Relaxed structures from a DFT study of the gas-phase insertion SiHCl3 + SiF2 → SiHCl2SiClF2

They can include metastable forms and fragments. Learned potentials proposed many of the starting structures.

A free molecule (3 Cl, 2 F, 1 H and 2 Si atoms, singlet), relaxed in ωB97X-D3(BJ):
8
pbc="F F F"
F 2.105 -0.34 0.916
Si 0.833 -0.808 0.09
F 0.338 -2.173 0.729
Cl 1.384 -1.144 -1.825
Si -0.841 0.794 0.172
H -1.301 1.135 1.532
Cl -0.103 2.473 -0.717
Cl -2.415 0.063 -0.896
